Relaxed structures from a DFT study of an adlayer of TaCp on Si-terminated TaSi2(10-12)

They can include metastable forms and reference structures, such as a clean host or a free molecule. Learned potentials proposed many of the starting structures, and made any amorphous part.

A slab (C25H25Si80Ta41), relaxed in rev-vdW-DF2 with the first 60 atoms held:
171
Lattice="14.3049 0 0 -1.4219 14.2341 0 0 0 27.5" pbc="T T F"
Si 10.787 1.638 6
Si 6.519 2.264 6.038
Si -0.297 5.197 6
Si 9.74 5.822 6.038
Si 2.923 8.755 6
Si 12.961 9.381 6.038
Si 6.144 12.314 6
Si 1.877 12.939 6.038
Si 13.721 0.529 6.488
Si 2.636 4.087 6.488
Si 5.857 7.646 6.488
Si 9.078 11.204 6.488
Ta 8.317 0.564 6.88
Si 4.068 1.101 6.86
Ta 11.538 4.123 6.88
Si 7.289 4.66 6.86
Ta 0.454 7.681 6.88
Si 10.509 8.218 6.86
Ta 3.675 11.24 6.88
Si -0.575 11.777 6.86
Ta 0.257 3.004 7.31
Ta 3.478 6.563 7.31
Ta 6.698 10.121 7.31
Ta 9.919 13.68 7.31
Ta 1.67 0.107 7.74
Ta 4.891 3.665 7.74
Ta 8.112 7.224 7.74
Ta 11.332 10.782 7.74
Si 9.069 3.049 7.759
Si 12.289 6.607 7.759
Si 1.205 10.166 7.759
Si 4.426 13.724 7.759
Si 12.182 1.921 8.132
Si 1.098 5.48 8.132
Si 4.319 9.038 8.132
Si 7.539 12.597 8.132
Si 6.761 2.045 8.581
Si 2.493 2.671 8.62
Si 9.981 5.604 8.581
Si 5.714 6.229 8.62
Si 13.202 9.162 8.581
Si 8.935 9.788 8.62
Si 2.118 12.721 8.581
Si 12.156 13.346 8.62
Si 9.695 0.936 9.069
Si 12.915 4.494 9.069
Si 1.831 8.053 9.069
Si 5.052 11.611 9.069
Si 0.042 1.508 9.442
Si 3.263 5.067 9.442
Si 6.483 8.625 9.442
Si 9.704 12.184 9.442
Ta 4.291 0.971 9.461
Ta 7.512 4.53 9.461
Ta 10.733 8.088 9.461
Ta -0.351 11.647 9.461
Ta 10.536 3.411 9.891
Ta -0.548 6.97 9.891
Ta 2.672 10.528 9.891
Ta 5.893 14.087 9.891
Ta 11.927 0.481 10.291
Si 5.051 3.449 10.299
Si 8.255 6.998 10.299
Ta 4.085 7.612 10.294
Si 11.509 10.582 10.347
Ta 7.294 11.173 10.335
Si 0.396 14.118 10.316
Ta 0.863 4.081 10.363
Si 8.15 2.324 10.715
Si 11.416 5.863 10.748
Si 0.306 9.438 10.714
Si 3.513 13.006 10.707
Si 1.692 6.625 11.138
Si 9.208 9.577 11.067
Si 2.727 2.458 11.167
Si 12.794 3.094 11.206
Si 5.961 6.037 11.228
Si 4.921 10.158 11.228
Si 8.139 13.713 11.221
Si 12.39 13.157 11.271
Si 5.602 1.379 11.739
Si 8.88 4.901 11.724
Si 12.08 8.495 11.65
Si 1.01 12.059 11.731
Ta 0.282 1.391 11.941
Si 10.306 1.842 11.985
Ta 3.557 4.997 11.973
Si 2.489 8.989 12
Ta 9.985 12.05 12.041
Si 5.629 12.584 11.987
Ta 6.81 8.53 12.06
Si 13.614 5.471 12.239
Ta 3.29 0.254 12.436
Ta 6.49 3.804 12.407
Ta 9.715 7.318 12.388
Ta 13.024 10.941 12.444
Ta 7.856 0.854 12.824
Ta 3.269 11.537 12.839
Ta 11.141 4.342 12.863
Ta 0.028 8.036 12.857
Si 12.125 0.26 12.956
Si 4.411 7.454 12.963
Si 7.51 11.135 13.032
Si 1.326 3.898 13.086
Si 3.889 2.746 13.288
Si 7.308 6.223 13.271
Si 9.321 9.681 13.412
Si -0.478 13.42 13.355
Si 1.866 6.356 13.509
Si 8.649 3.261 13.638
Si 13.014 2.473 13.656
Si 11.954 6.683 13.704
Si 5.066 9.928 13.745
Si 0.977 10.379 13.723
Si 4.052 13.965 13.67
Si 8.301 13.585 13.765
Ta 11.666 9.177 14.214
Ta 1.567 1.598 14.401
Ta 10.61 1.943 14.571
Ta 2.73 8.669 14.588
Ta 5.915 12.508 14.578
H 11.964 11.894 15.673
C 11.838 10.85 15.943
H 4.598 6.544 15.958
H 4.255 1.815 16.08
H 1.958 5.942 16.083
H -0.357 10.129 16.129
C 10.597 10.167 16.135
H 9.608 10.612 16.081
C 3.796 7.226 16.233
C 12.884 9.914 16.191
H 1.558 13.671 16.158
C 2.527 0.414 16.305
C 3.192 1.665 16.258
C 2.404 6.918 16.265
H 12.513 3.682 16.375
C 2.233 2.698 16.478
C 11.688 2.988 16.512
H 2.446 3.763 16.517
H 9.927 4.358 16.474
C 12.297 8.663 16.519
C 10.884 8.81 16.477
H 6.612 10.144 16.455
H 4.027 11.05 16.501
C 6.276 11.175 16.539
C 1.141 0.667 16.556
C 11.78 1.568 16.643
C 10.323 3.35 16.56
C 4.924 11.644 16.597
C 7.131 12.308 16.637
H 12.69 0.977 16.662
C 0.967 2.081 16.673
C 9.552 2.161 16.722
H 12.823 7.738 16.742
H 10.152 8.028 16.661
C 1.696 8.081 16.684
C 3.952 8.57 16.674
H 8.217 12.278 16.66
C 4.949 13.052 16.733
C 6.307 13.471 16.742
H -1.044 14.137 16.687
H 8.061 0.259 16.833
C 10.459 1.057 16.79
H 8.47 2.14 16.819
H 0.625 8.156 16.831
H 4.901 9.061 16.835
H 4.081 13.701 16.812
H 0.043 2.599 16.908
C 2.656 9.103 16.949
H 10.215 0.021 16.986
H 2.427 10.091 17.34

A slab (C30H30Si80Ta42), relaxed in rev-vdW-DF2 with the first 60 atoms held:
182
Lattice="14.3049 0 0 -1.4219 14.2341 0 0 0 27.5" pbc="T T F"
Si 10.787 1.638 6
Si 6.519 2.264 6.038
Si -0.297 5.197 6
Si 9.74 5.822 6.038
Si 2.923 8.755 6
Si 12.961 9.381 6.038
Si 6.144 12.314 6
Si 1.877 12.939 6.038
Si 13.721 0.529 6.488
Si 2.636 4.087 6.488
Si 5.857 7.646 6.488
Si 9.078 11.204 6.488
Ta 8.317 0.564 6.88
Si 4.068 1.101 6.86
Ta 11.538 4.123 6.88
Si 7.289 4.66 6.86
Ta 0.454 7.681 6.88
Si 10.509 8.218 6.86
Ta 3.675 11.24 6.88
Si -0.575 11.777 6.86
Ta 0.257 3.004 7.31
Ta 3.478 6.563 7.31
Ta 6.698 10.121 7.31
Ta 9.919 13.68 7.31
Ta 1.67 0.107 7.74
Ta 4.891 3.665 7.74
Ta 8.112 7.224 7.74
Ta 11.332 10.782 7.74
Si 9.069 3.049 7.759
Si 12.289 6.607 7.759
Si 1.205 10.166 7.759
Si 4.426 13.724 7.759
Si 12.182 1.921 8.132
Si 1.098 5.48 8.132
Si 4.319 9.038 8.132
Si 7.539 12.597 8.132
Si 6.761 2.045 8.581
Si 2.493 2.671 8.62
Si 9.981 5.604 8.581
Si 5.714 6.229 8.62
Si 13.202 9.162 8.581
Si 8.935 9.788 8.62
Si 2.118 12.721 8.581
Si 12.156 13.346 8.62
Si 9.695 0.936 9.069
Si 12.915 4.494 9.069
Si 1.831 8.053 9.069
Si 5.052 11.611 9.069
Si 0.042 1.508 9.442
Si 3.263 5.067 9.442
Si 6.483 8.625 9.442
Si 9.704 12.184 9.442
Ta 4.291 0.971 9.461
Ta 7.512 4.53 9.461
Ta 10.733 8.088 9.461
Ta -0.351 11.647 9.461
Ta 10.536 3.411 9.891
Ta -0.548 6.97 9.891
Ta 2.672 10.528 9.891
Ta 5.893 14.087 9.891
Ta 11.943 0.506 10.327
Si 5.043 3.446 10.317
Ta 0.862 4.077 10.316
Si 8.288 7.009 10.329
Ta 4.084 7.614 10.322
Si 11.506 10.523 10.33
Ta 7.301 11.156 10.305
Si 0.431 14.115 10.325
Si 8.169 2.318 10.699
Si 0.306 9.436 10.735
Si 3.519 12.997 10.715
Si 11.368 5.89 10.753
Si 12.814 3.011 11.123
Si 12.43 13.127 11.079
Si 8.144 13.697 11.108
Si 2.699 2.482 11.249
Si 5.924 5.993 11.199
Si 1.684 6.617 11.222
Si 9.172 9.538 11.156
Si 4.889 10.193 11.223
Si 5.668 1.387 11.687
Si 8.857 4.916 11.715
Si 12.126 8.363 11.733
Si 0.992 12.057 11.685
Ta 3.528 4.965 12.034
Ta 6.758 8.601 11.982
Si 2.477 9.022 12.015
Ta 10.023 12.091 11.99
Si 5.673 12.514 11.991
Ta 0.343 1.296 12.055
Si 10.284 1.915 12.066
Si 13.504 5.498 12.057
Ta 3.352 0.269 12.391
Ta 6.528 3.811 12.419
Ta 9.728 7.355 12.475
Ta 12.964 10.827 12.455
Ta 7.884 0.787 12.757
Ta 11.124 4.326 12.767
Ta 0.117 8.043 12.926
Ta 3.24 11.575 12.875
Si 12.031 0.452 13.043
Si 1.079 3.889 12.975
Si 4.412 7.52 12.966
Si 7.659 10.997 13.011
Si 4.182 2.712 13.219
Si 7.154 6.468 13.245
Si 10.328 9.897 13.232
Si 13.018 2.791 13.502
Si 12.316 13.124 13.462
Si 8.364 13.461 13.502
Si 8.808 2.933 13.711
Si 1.809 6.296 13.714
Si 5.115 10.035 13.721
Si 4.146 13.956 13.671
Si 0.916 10.428 13.895
Ta 0.39 12.953 14.187
Si 11.078 6.162 14.468
Ta 11.993 8.508 14.467
Ta 13.642 5.192 14.613
Ta 2.812 8.803 14.574
Ta 6.132 12.542 14.572
Ta 8.698 5.17 14.654
H 2.993 1.361 15.348
H 0.313 1.003 15.633
C 2.493 0.467 15.703
H 1.19 2.911 15.758
H -0.91 10.849 15.833
H 10.732 11.108 15.75
C 1.091 0.29 15.878
H 5.855 5.531 15.864
C 0.466 3.633 16.119
C 12.683 10.098 16.148
C 11.272 10.221 16.076
H 2.78 13.307 16.106
C 1.711 13.499 16.131
H 12.822 2.5 16.154
H 6.958 3.111 16.214
C 6.862 5.342 16.222
H 8.426 11.18 16.215
H 8.518 13.89 16.192
C 13.369 3.43 16.301
H 3.849 6.418 16.271
H 5.412 8.597 16.26
C 7.446 4.063 16.404
C 3.514 7.44 16.429
C 4.337 8.6 16.422
C 7.59 11.852 16.391
C -0.554 13.232 16.428
C 7.634 13.278 16.359
H 7.691 7.408 16.529
C 10.703 8.994 16.522
C 0.782 4.939 16.566
H 1.789 5.334 16.612
C 7.835 6.331 16.568
H 9.643 8.755 16.551
C 12.995 8.799 16.626
C 0.707 12.602 16.584
C 6.332 13.768 16.648
H 7.464 0.58 16.697
C 2.179 7.86 16.705
C 3.503 9.735 16.687
H 3.809 10.772 16.723
C 6.267 11.463 16.733
H 12.783 12.814 16.692
C 12.814 4.632 16.814
H 1.307 7.228 16.762
H -0.313 8.416 16.793
C 8.783 4.252 16.877
C 11.764 8.118 16.866
C 2.18 9.263 16.875
H 5.947 10.447 16.92
C 5.481 12.646 16.887
C -0.422 5.57 16.987
C 9.016 5.652 16.99
H 0.877 11.623 17.013
H 9.491 3.461 17.114
H 11.773 4.778 17.083
H 1.309 9.859 17.117
H 4.449 12.701 17.223
H 11.658 7.121 17.275
H 9.905 6.124 17.391
H -0.512 6.54 17.46

A slab (C30H30Si80Ta42), relaxed in rev-vdW-DF2 with the first 60 atoms held:
182
Lattice="14.3049 0 0 -1.4219 14.2341 0 0 0 27.5" pbc="T T F"
Si 10.787 1.638 6
Si 6.519 2.264 6.038
Si -0.297 5.197 6
Si 9.74 5.822 6.038
Si 2.923 8.755 6
Si 12.961 9.381 6.038
Si 6.144 12.314 6
Si 1.877 12.939 6.038
Si 13.721 0.529 6.488
Si 2.636 4.087 6.488
Si 5.857 7.646 6.488
Si 9.078 11.204 6.488
Ta 8.317 0.564 6.88
Si 4.068 1.101 6.86
Ta 11.538 4.123 6.88
Si 7.289 4.66 6.86
Ta 0.454 7.681 6.88
Si 10.509 8.218 6.86
Ta 3.675 11.24 6.88
Si -0.575 11.777 6.86
Ta 0.257 3.004 7.31
Ta 3.478 6.563 7.31
Ta 6.698 10.121 7.31
Ta 9.919 13.68 7.31
Ta 1.67 0.107 7.74
Ta 4.891 3.665 7.74
Ta 8.112 7.224 7.74
Ta 11.332 10.782 7.74
Si 9.069 3.049 7.759
Si 12.289 6.607 7.759
Si 1.205 10.166 7.759
Si 4.426 13.724 7.759
Si 12.182 1.921 8.132
Si 1.098 5.48 8.132
Si 4.319 9.038 8.132
Si 7.539 12.597 8.132
Si 6.761 2.045 8.581
Si 2.493 2.671 8.62
Si 9.981 5.604 8.581
Si 5.714 6.229 8.62
Si 13.202 9.162 8.581
Si 8.935 9.788 8.62
Si 2.118 12.721 8.581
Si 12.156 13.346 8.62
Si 9.695 0.936 9.069
Si 12.915 4.494 9.069
Si 1.831 8.053 9.069
Si 5.052 11.611 9.069
Si 0.042 1.508 9.442
Si 3.263 5.067 9.442
Si 6.483 8.625 9.442
Si 9.704 12.184 9.442
Ta 4.291 0.971 9.461
Ta 7.512 4.53 9.461
Ta 10.733 8.088 9.461
Ta -0.351 11.647 9.461
Ta 10.536 3.411 9.891
Ta -0.548 6.97 9.891
Ta 2.672 10.528 9.891
Ta 5.893 14.087 9.891
Ta 11.946 0.506 10.33
Si 5.042 3.453 10.314
Ta 0.861 4.077 10.318
Si 8.287 7.012 10.33
Ta 4.085 7.611 10.317
Si 11.511 10.524 10.336
Ta 7.301 11.155 10.305
Si 0.426 14.117 10.317
Si 8.174 2.319 10.7
Si 0.307 9.434 10.74
Si 3.518 12.996 10.709
Si 11.365 5.891 10.752
Si 12.811 3.019 11.123
Si 12.426 13.124 11.077
Si 8.149 13.699 11.12
Si 2.705 2.494 11.246
Si 5.935 5.998 11.206
Si 1.685 6.611 11.217
Si 9.169 9.538 11.162
Si 4.887 10.185 11.221
Si 5.667 1.402 11.681
Si 8.849 4.918 11.719
Si 12.123 8.367 11.74
Si 0.993 12.059 11.678
Ta 0.347 1.31 12.046
Ta 3.537 4.967 12.031
Ta 6.759 8.597 11.987
Si 2.48 9.02 12.023
Ta 10.02 12.087 11.996
Si 5.675 12.507 11.977
Si 10.305 1.907 12.065
Si 13.503 5.496 12.057
Ta 3.352 0.272 12.367
Ta 6.52 3.81 12.421
Ta 9.719 7.353 12.483
Ta 12.972 10.836 12.467
Ta 7.888 0.778 12.755
Ta 11.121 4.336 12.769
Ta 0.111 8.025 12.918
Ta 3.244 11.568 12.872
Si 12.066 0.439 13.047
Si 1.073 3.891 12.991
Si 4.423 7.489 12.953
Si 7.629 10.999 13.013
Si 4.155 2.705 13.238
Si 10.343 9.899 13.233
Si 7.144 6.468 13.284
Si 12.424 13.186 13.442
Si 13.014 2.793 13.498
Si 8.358 13.422 13.528
Si 4.137 13.956 13.598
Si 8.816 2.939 13.656
Si 1.805 6.291 13.706
Si 5.108 10.025 13.72
Si 0.931 10.383 13.907
Ta 0.493 12.924 14.201
Si 11.033 6.179 14.483
Ta 11.999 8.518 14.476
Ta 13.564 5.194 14.618
Ta 2.849 8.736 14.585
Ta 6.073 12.589 14.56
Ta 8.685 5.127 14.677
H 1.574 1.573 15.372
H 11.987 11.453 15.549
H 4.036 0.628 15.58
C 3.141 0.072 15.831
C 1.825 0.589 15.753
H 14.009 2.283 15.867
H 5.074 7.033 15.909
H 5.904 5.323 16.042
C 11.956 10.451 15.965
H 6.988 2.896 16.092
H 9.755 10.026 16.106
C 13.886 3.32 16.164
H 1.689 4.068 16.238
C 4.225 7.628 16.222
C 10.78 9.695 16.25
H -0.183 9.932 16.214
C -0.495 13.824 16.23
H 8.627 0.651 16.325
C 6.927 5.113 16.33
H 2.57 6.138 16.349
C 13.078 9.661 16.332
H 8.678 12.61 16.301
C 1.647 12.972 16.314
H 11.669 3.476 16.441
C 7.497 3.819 16.358
C 0.628 4.26 16.381
C 2.894 7.17 16.429
C 7.599 12.674 16.42
H 12.735 13.93 16.353
C 12.651 3.93 16.53
C 4.265 9.017 16.524
H 5.161 9.622 16.513
H 2.494 12.312 16.463
C 6.825 13.878 16.467
C 6.718 11.577 16.648
C 0.274 12.675 16.579
C 7.927 6.056 16.734
H 7.019 10.533 16.704
C 5.477 13.519 16.742
C 8.85 3.942 16.796
H 7.797 7.132 16.823
C 2.1 8.289 16.819
C 11.181 8.441 16.784
C 12.606 8.427 16.835
C 5.406 12.107 16.85
H 9.546 3.12 16.94
C 0.033 5.454 16.894
C 2.954 9.433 16.884
H 4.643 14.207 16.855
C 12.934 5.237 16.989
C 9.114 5.318 17.038
H -0.117 11.771 17.028
H 10.507 7.663 17.124
H 1.043 8.287 17.057
H 4.512 11.541 17.077
H 0.568 6.333 17.226
H 13.229 7.638 17.23
H 2.642 10.423 17.202
H 12.2 5.935 17.37
H 10.032 5.715 17.453

A slab (C30H30Si80Ta42), relaxed in rev-vdW-DF2 with the first 60 atoms held:
182
Lattice="14.3049 0 0 -1.4219 14.2341 0 0 0 27.5" pbc="T T F"
Si 10.787 1.638 6
Si 6.519 2.264 6.038
Si -0.297 5.197 6
Si 9.74 5.822 6.038
Si 2.923 8.755 6
Si 12.961 9.381 6.038
Si 6.144 12.314 6
Si 1.877 12.939 6.038
Si 13.721 0.529 6.488
Si 2.636 4.087 6.488
Si 5.857 7.646 6.488
Si 9.078 11.204 6.488
Ta 8.317 0.564 6.88
Si 4.068 1.101 6.86
Ta 11.538 4.123 6.88
Si 7.289 4.66 6.86
Ta 0.454 7.681 6.88
Si 10.509 8.218 6.86
Ta 3.675 11.24 6.88
Si -0.575 11.777 6.86
Ta 0.257 3.004 7.31
Ta 3.478 6.563 7.31
Ta 6.698 10.121 7.31
Ta 9.919 13.68 7.31
Ta 1.67 0.107 7.74
Ta 4.891 3.665 7.74
Ta 8.112 7.224 7.74
Ta 11.332 10.782 7.74
Si 9.069 3.049 7.759
Si 12.289 6.607 7.759
Si 1.205 10.166 7.759
Si 4.426 13.724 7.759
Si 12.182 1.921 8.132
Si 1.098 5.48 8.132
Si 4.319 9.038 8.132
Si 7.539 12.597 8.132
Si 6.761 2.045 8.581
Si 2.493 2.671 8.62
Si 9.981 5.604 8.581
Si 5.714 6.229 8.62
Si 13.202 9.162 8.581
Si 8.935 9.788 8.62
Si 2.118 12.721 8.581
Si 12.156 13.346 8.62
Si 9.695 0.936 9.069
Si 12.915 4.494 9.069
Si 1.831 8.053 9.069
Si 5.052 11.611 9.069
Si 0.042 1.508 9.442
Si 3.263 5.067 9.442
Si 6.483 8.625 9.442
Si 9.704 12.184 9.442
Ta 4.291 0.971 9.461
Ta 7.512 4.53 9.461
Ta 10.733 8.088 9.461
Ta -0.351 11.647 9.461
Ta 10.536 3.411 9.891
Ta -0.548 6.97 9.891
Ta 2.672 10.528 9.891
Ta 5.893 14.087 9.891
Ta 11.935 0.492 10.32
Si 5.04 3.448 10.314
Ta 0.847 4.047 10.287
Si 8.287 7.003 10.308
Si 11.485 10.546 10.308
Ta 7.312 11.165 10.305
Si 0.435 14.134 10.347
Ta 4.082 7.642 10.37
Si 8.155 2.325 10.695
Si 11.379 5.87 10.746
Si 0.328 9.432 10.748
Si 3.519 12.995 10.716
Si 9.182 9.545 11.143
Si 4.907 10.18 11.135
Si 12.434 13.146 11.067
Si 12.801 3.025 11.201
Si 5.953 6.028 11.174
Si 1.699 6.647 11.166
Si 8.126 13.712 11.214
Si 2.734 2.5 11.27
Si 5.654 1.392 11.723
Si 8.85 4.935 11.726
Si 12.139 8.428 11.713
Si 0.989 12.055 11.672
Ta 0.33 1.353 12.037
Si 10.258 1.867 11.963
Ta 3.516 4.978 11.985
Si 13.539 5.417 12.026
Ta 6.799 8.564 11.971
Ta 10.021 12.12 12.015
Si 5.698 12.538 12.006
Si 2.513 9.054 12.271
Ta 3.361 0.284 12.437
Ta 6.533 3.816 12.412
Ta 12.904 10.888 12.413
Ta 9.748 7.348 12.454
Ta 7.9 0.844 12.826
Ta 11.078 4.316 12.813
Si 1.087 3.826 12.922
Ta 0.116 7.947 12.883
Ta 3.25 11.596 12.864
Si 12.139 0.443 13.01
Si 7.632 10.983 12.985
Si 4.555 7.448 13.079
Si 10.328 9.909 13.217
Si 7.2 6.316 13.256
Si 4.18 2.784 13.356
Si 12.501 13.225 13.432
Si 5.069 9.893 13.501
Si 8.696 3.244 13.631
Si 1.892 6.193 13.597
Si 12.949 2.803 13.717
Si 8.255 13.457 13.739
Si 4.216 13.924 13.71
Si 0.818 10.278 13.826
Si 11.674 6.436 14.014
Ta 0.566 12.824 14.226
Ta 4.975 5.172 14.4
Ta 12.175 8.796 14.485
Ta 10.516 1.752 14.551
Ta -0.381 5.235 14.613
Ta 5.933 12.172 14.6
H 3.565 1.029 15.438
H 0.887 1.219 15.555
C 2.888 0.248 15.768
H 1.836 3.371 15.759
H 10.234 10.929 15.821
C 1.479 0.364 15.872
H 7.774 4.866 15.882
H 5.58 9.268 15.934
H 12.873 11.306 15.979
C 1.1 4.083 16.13
C 10.96 10.184 16.139
H 8.022 10.397 16.125
C 6.731 5.004 16.154
H 2.24 6.018 16.177
H 6.557 7.238 16.197
C 5.786 10.307 16.182
C 12.357 10.398 16.245
C 1.831 13.18 16.223
H 5.971 2.912 16.334
C 1.31 5.481 16.324
C 6.08 6.267 16.298
C 7.076 10.894 16.318
H 2.844 12.804 16.276
C 5.785 3.982 16.394
C -0.451 13.385 16.411
H 9.396 13.504 16.398
C 10.653 0.34 16.488
H 8.409 0.586 16.495
C -0.228 3.785 16.542
H 9.722 8.343 16.478
C 10.692 8.836 16.503
C 9.398 1.026 16.572
H 12.752 1.071 16.588
C 11.691 1.306 16.582
H 13.651 2.794 16.6
C 4.723 6.021 16.639
H 3.74 11.101 16.577
C 4.811 11.277 16.566
C 0.642 12.501 16.627
H 12.808 13.188 16.634
C 9.669 2.406 16.73
C 11.077 2.591 16.72
C 4.533 4.601 16.688
C 12.965 9.183 16.686
H 8.926 3.192 16.836
H 11.573 3.547 16.79
C 0.112 6.046 16.827
C 11.921 8.22 16.844
C 6.897 12.215 16.822
H 3.986 6.788 16.862
H -0.282 9.05 16.892
H 3.623 4.083 16.974
C 13.459 5 16.967
C 5.501 12.456 16.968
H -0.024 7.086 17.091
H 0.589 11.503 17.052
H 7.688 12.879 17.137
H 12.029 7.194 17.173
H 5.047 13.37 17.345
H 12.469 5.107 17.4

A slab (C30H30Si80Ta42), relaxed in rev-vdW-DF2 with the first 60 atoms held:
182
Lattice="14.3049 0 0 -1.4219 14.2341 0 0 0 27.5" pbc="T T F"
Si 10.787 1.638 6
Si 6.519 2.264 6.038
Si -0.297 5.197 6
Si 9.74 5.822 6.038
Si 2.923 8.755 6
Si 12.961 9.381 6.038
Si 6.144 12.314 6
Si 1.877 12.939 6.038
Si 13.721 0.529 6.488
Si 2.636 4.087 6.488
Si 5.857 7.646 6.488
Si 9.078 11.204 6.488
Ta 8.317 0.564 6.88
Si 4.068 1.101 6.86
Ta 11.538 4.123 6.88
Si 7.289 4.66 6.86
Ta 0.454 7.681 6.88
Si 10.509 8.218 6.86
Ta 3.675 11.24 6.88
Si -0.575 11.777 6.86
Ta 0.257 3.004 7.31
Ta 3.478 6.563 7.31
Ta 6.698 10.121 7.31
Ta 9.919 13.68 7.31
Ta 1.67 0.107 7.74
Ta 4.891 3.665 7.74
Ta 8.112 7.224 7.74
Ta 11.332 10.782 7.74
Si 9.069 3.049 7.759
Si 12.289 6.607 7.759
Si 1.205 10.166 7.759
Si 4.426 13.724 7.759
Si 12.182 1.921 8.132
Si 1.098 5.48 8.132
Si 4.319 9.038 8.132
Si 7.539 12.597 8.132
Si 6.761 2.045 8.581
Si 2.493 2.671 8.62
Si 9.981 5.604 8.581
Si 5.714 6.229 8.62
Si 13.202 9.162 8.581
Si 8.935 9.788 8.62
Si 2.118 12.721 8.581
Si 12.156 13.346 8.62
Si 9.695 0.936 9.069
Si 12.915 4.494 9.069
Si 1.831 8.053 9.069
Si 5.052 11.611 9.069
Si 0.042 1.508 9.442
Si 3.263 5.067 9.442
Si 6.483 8.625 9.442
Si 9.704 12.184 9.442
Ta 4.291 0.971 9.461
Ta 7.512 4.53 9.461
Ta 10.733 8.088 9.461
Ta -0.351 11.647 9.461
Ta 10.536 3.411 9.891
Ta -0.548 6.97 9.891
Ta 2.672 10.528 9.891
Ta 5.893 14.087 9.891
Ta 11.943 0.507 10.327
Si 5.043 3.446 10.317
Ta 0.862 4.077 10.315
Si 8.289 7.01 10.329
Ta 4.084 7.614 10.322
Si 11.506 10.523 10.33
Ta 7.301 11.156 10.306
Si 0.431 14.115 10.324
Si 8.169 2.318 10.7
Si 0.306 9.436 10.735
Si 3.519 12.997 10.714
Si 11.369 5.89 10.753
Si 12.814 3.011 11.123
Si 12.43 13.127 11.079
Si 8.144 13.698 11.107
Si 2.699 2.483 11.249
Si 5.923 5.992 11.197
Si 1.684 6.617 11.223
Si 9.173 9.539 11.157
Si 4.889 10.194 11.223
Si 5.669 1.387 11.686
Si 8.859 4.917 11.714
Si 12.127 8.364 11.734
Si 0.992 12.058 11.685
Ta 3.529 4.965 12.035
Ta 6.758 8.603 11.982
Si 2.478 9.022 12.016
Ta 10.023 12.091 11.99
Si 5.673 12.515 11.992
Ta 0.343 1.297 12.054
Si 10.284 1.916 12.067
Si 13.505 5.499 12.057
Ta 3.352 0.27 12.389
Ta 6.529 3.812 12.419
Ta 9.729 7.356 12.475
Ta 12.965 10.828 12.455
Ta 7.885 0.788 12.758
Ta 11.125 4.327 12.767
Ta 0.119 8.044 12.927
Ta 3.241 11.576 12.874
Si 12.032 0.452 13.043
Si 1.08 3.89 12.974
Si 4.414 7.522 12.967
Si 7.658 10.998 13.013
Si 4.184 2.712 13.218
Si 7.152 6.468 13.241
Si 10.33 9.898 13.235
Si 13.018 2.791 13.502
Si 12.317 13.126 13.462
Si 8.365 13.46 13.501
Si 8.808 2.935 13.714
Si 1.811 6.298 13.715
Si 5.117 10.039 13.72
Si 4.144 13.959 13.668
Si 0.918 10.431 13.893
Ta 0.39 12.956 14.188
Si 11.082 6.162 14.469
Ta 11.997 8.509 14.468
Ta 13.647 5.191 14.613
Ta 2.815 8.808 14.575
Ta 6.13 12.551 14.572
Ta 8.698 5.176 14.652
H 2.963 1.383 15.336
H 0.289 0.988 15.641
C 2.478 0.483 15.696
H 1.202 2.91 15.747
H -0.876 10.833 15.838
H 10.768 11.122 15.754
C 1.08 0.286 15.88
H 5.882 5.725 15.865
C 0.479 3.632 16.111
C 11.299 10.23 16.08
H 2.788 13.352 16.093
C 1.717 13.527 16.123
H 12.837 2.496 16.153
H 6.802 3.219 16.157
C 6.872 5.452 16.218
C 12.708 10.09 16.152
H 8.429 11.216 16.23
H 8.505 13.926 16.186
C 13.383 3.425 16.298
H 3.868 6.436 16.281
H 5.419 8.626 16.26
C 7.358 4.129 16.37
C 3.529 7.457 16.435
C 4.344 8.623 16.422
C 7.588 11.884 16.4
C -0.543 13.225 16.434
C 7.624 13.311 16.358
C 10.716 9.009 16.525
C 0.794 4.938 16.559
H 1.801 5.335 16.602
C 7.914 6.358 16.586
H 7.847 7.443 16.569
H 9.653 8.783 16.555
C 13.006 8.787 16.627
C 0.73 12.614 16.583
C 6.32 13.796 16.64
H 7.445 0.607 16.678
C 2.191 7.868 16.711
C 3.502 9.753 16.683
H 3.801 10.792 16.713
C 6.267 11.491 16.742
H 12.803 12.792 16.703
C 12.828 4.626 16.815
H 1.326 7.229 16.776
H -0.307 8.394 16.792
C 8.703 4.207 16.854
C 11.766 8.12 16.867
C 2.182 9.273 16.875
H 5.951 10.475 16.936
C 5.473 12.671 16.885
C -0.41 5.566 16.986
C 9.04 5.583 16.997
H 0.919 11.64 17.013
H 9.348 3.361 17.081
H 11.788 4.768 17.088
H 1.307 9.862 17.115
H 4.441 12.723 17.218
H 11.648 7.123 17.275
H 9.959 5.978 17.414
H -0.5 6.535 17.461
